Relaxed surfaces of Ba4Ag4Cs (Pmmn)

Miller indices refer to the conventional cell with roughly a = 4.5 Å, b = 5.0 Å, c = 34.1 Å. A slab's termination, or an adsorbate's site, needn't be the most stable one. Unless it was free, the lattice is the bulk crystal's, which may come from another functional.

A (115) slab (32 Ag, 32 Ba and 8 Cs atoms), relaxed in r2SCAN+rVV10 with the first 46 atoms held:
72
Lattice="6.7682 0 0 2.4597 37.0987 0 0 0 32.5202" pbc="T T F"
Ba 5.076 33.668 12.424
Ba 7.23 15.776 12.761
Ba 5.446 19.588 12.813
Ag 3.477 30.654 12.78
Ag 3.846 16.576 13.17
Ag 0.832 2.056 13.334
Ba 4.216 2.856 13.743
Ag 3.661 25.078 13.723
Ba 8.46 36.143 13.691
Ba 2.062 22.063 14.079
Ba 7.046 25.872 14.13
Ag 5.076 36.957 14.107
Cs 7.415 11.183 14.207
Ag 5.446 22.851 14.482
Ag 5.261 31.341 15.03
Cs 0.832 5.911 15.305
Ag 5.631 17.235 15.405
Ba 3.661 28.32 15.382
Ba 8.645 32.129 15.433
Ba 4.031 14.237 15.769
Ba 2.247 18.049 15.821
Ag 7.046 29.115 15.789
Ag 7.415 15.037 16.178
Ag 4.401 0.518 16.342
Ag 7.23 23.539 16.732
Ba 5.261 34.604 16.699
Ba 1.017 1.317 16.751
Ba 5.631 20.524 17.087
Ba 3.846 24.334 17.138
Ag 8.645 35.418 17.115
Cs 4.216 9.644 17.215
Ag 2.247 21.312 17.491
Ag 2.062 29.802 18.038
Cs 4.401 4.372 18.314
Ag 2.432 15.697 18.413
Ba 7.23 26.781 18.39
Ba 5.446 30.59 18.441
Ba 7.6 12.698 18.777
Ba 5.816 16.51 18.83
Ag 3.846 27.576 18.797
Ag 4.216 13.498 19.187
Ag 3.661 36.077 19.35
Ag 4.031 22 19.74
Ba 8.83 33.066 19.707
Ba 7.046 36.877 19.759
Ba 2.432 18.985 20.096
Cs 6.521 18.66 6.499
Ag 5.268 20.345 9.6
Ba 1.9 21.201 9.818
Ba 3.65 17.31 9.858
Ag 7.067 18.234 10.223
Cs 3.958 12.755 10.739
Ag 6.886 26.592 10.964
Ba 5.281 23.557 11.091
Ba 3.452 27.408 11.088
Ag 1.896 24.376 11.527
Ag 8.49 32.877 12.274
Ag 2.077 18.843 12.401
Ba 6.86 29.814 12.403
Ba 7.415 22.839 20.117
Ag 5.43 33.81 20.119
Ag 5.786 19.776 20.247
Ag 5.612 28.277 20.993
Ba 4.056 25.246 21.432
Ba 2.227 29.096 21.429
Ag 7.39 26.061 21.556
Cs 1.09 2.799 21.781
Ag 7.209 34.42 22.297
Ba 5.607 31.452 22.702
Ba 3.858 35.344 22.662
Ag 2.24 32.308 22.92
Cs 7.755 33.993 26.022
